Relaxed crystal structures

Li4SnS4 (P42/nmc), relaxed in r2SCAN:
{"group": "P4_2/nmc", "origin": 2, "cell": {"a": 7.968, "c": 5.917}, "sites": [["Li", "8f", 0.5292, 0.4708, 0.25], ["Sn", "2a", 0.75, 0.25, 0.75], ["S", "8g", 0.25, 0.0046, 0.0351]]}

Li4SnS4 (I-42m), relaxed in r2SCAN:
{"group": "I-42m", "cell": {"a": 5.838, "c": 11.339}, "sites": [["Sn", "2a", 0, 0, 0], ["Li", "4c", 0, 0.5, 0], ["Li", "4d", 0, 0.5, 0.25], ["S", "8i", 0.2403, 0.2403, 0.1188]]}

Li3TaS4 (P42/nmc), relaxed in r2SCAN:
{"group": "P4_2/nmc", "origin": 2, "cell": {"a": 7.477, "c": 6.239}, "sites": [["Li", "2a", 0.75, 0.25, 0.75], ["Li", "4d", 0.25, 0.25, 0.2215], ["Ta", "2b", 0.75, 0.25, 0.25], ["S", "8g", 0.25, 0.5091, 0.9711]]}

Li4SnS4 (C2/c), relaxed in r2SCAN:
{"group": "C2/c", "cell": {"a": 11.104, "b": 6.252, "c": 10.925, "beta": 114.22}, "sites": [["Sn", "4e", 0, 0.0158, 0.25], ["S", "8f", 0.0646, 0.247, 0.4422], ["S", "8f", 0.1867, 0.7799, 0.312], ["Li", "8f", 0.2602, 0.8835, 0.138], ["Li", "8f", 0.1118, 0.3639, -0.0086]]}

Li4SiS4 (C2/c), relaxed in r2SCAN:
{"group": "C2/c", "cell": {"a": 11.27, "b": 5.848, "c": 11.277, "beta": 124.3}, "sites": [["Si", "4e", 0, 0.0296, 0.25], ["S", "8f", 0.0569, 0.2434, 0.4258], ["S", "8f", 0.1736, 0.8092, 0.3036], ["Li", "8f", 0.2789, 0.8829, 0.1614], ["Li", "8f", 0.0821, 0.3346, -0.0408]]}

Li4SiS4 (P42/nmc), relaxed in r2SCAN:
{"group": "P4_2/nmc", "origin": 2, "cell": {"a": 7.732, "c": 5.817}, "sites": [["Li", "8f", 0.5288, 0.4712, 0.25], ["Si", "2a", 0.75, 0.25, 0.75], ["S", "8g", 0.25, 0.5183, 0.0507]]}

Li4GeS4 (P-1), relaxed in r2SCAN:
{"group": "P-1", "cell": {"a": 6.478, "b": 6.135, "c": 11.242, "alpha": 89.22, "beta": 112.59, "gamma": 59.74}, "sites": [["Ge", "2i", 0.0347, 0.0439, 0.2516], ["S", "2i", 0.1164, 0.2097, 0.4246], ["S", "2i", 0.4058, 0.6527, 0.3144], ["S", "2i", 0.9169, 0.3254, 0.0759], ["S", "2i", 0.676, 1.0223, 0.191], ["Li", "2i", 0.4766, 0.5001, 0.1288], ["Li", "2i", 0.2126, 0.2243, 0.9709], ["Li", "2i", 0.7891, 0.6819, 0.357], ["Li", "2i", 0.5122, 0.7455, 0.5522]]}

Li4SnS4 (C2/c), relaxed in PBEsol:
{"group": "C2/c", "cell": {"a": 11.017, "b": 6.207, "c": 10.83, "beta": 114.35}, "sites": [["Sn", "4e", 0, 0.0149, 0.25], ["S", "8f", 0.0652, 0.2464, 0.4447], ["S", "8f", 0.1884, 0.7774, 0.3117], ["Li", "8f", 0.2628, 0.8827, 0.1388], ["Li", "8f", 0.111, 0.3626, -0.0111]]}

Li4SnS4 (P42/nmc), relaxed in PBEsol:
{"group": "P4_2/nmc", "origin": 2, "cell": {"a": 7.878, "c": 5.884}, "sites": [["Li", "8f", 0.5298, 0.4702, 0.25], ["Sn", "2a", 0.75, 0.25, 0.75], ["S", "8g", 0.25, 0.0089, 0.0358]]}

Li3BS3 (R3c), relaxed in r2SCAN:
{"group": "R3c", "cell": {"a": 10.092, "c": 8.234}, "sites": [["B", "6a", 0, 0, 0], ["S", "18b", 0.2089, 0.1099, -0.0064], ["Li", "18b", 0.292, 0.2623, 0.2478]]}
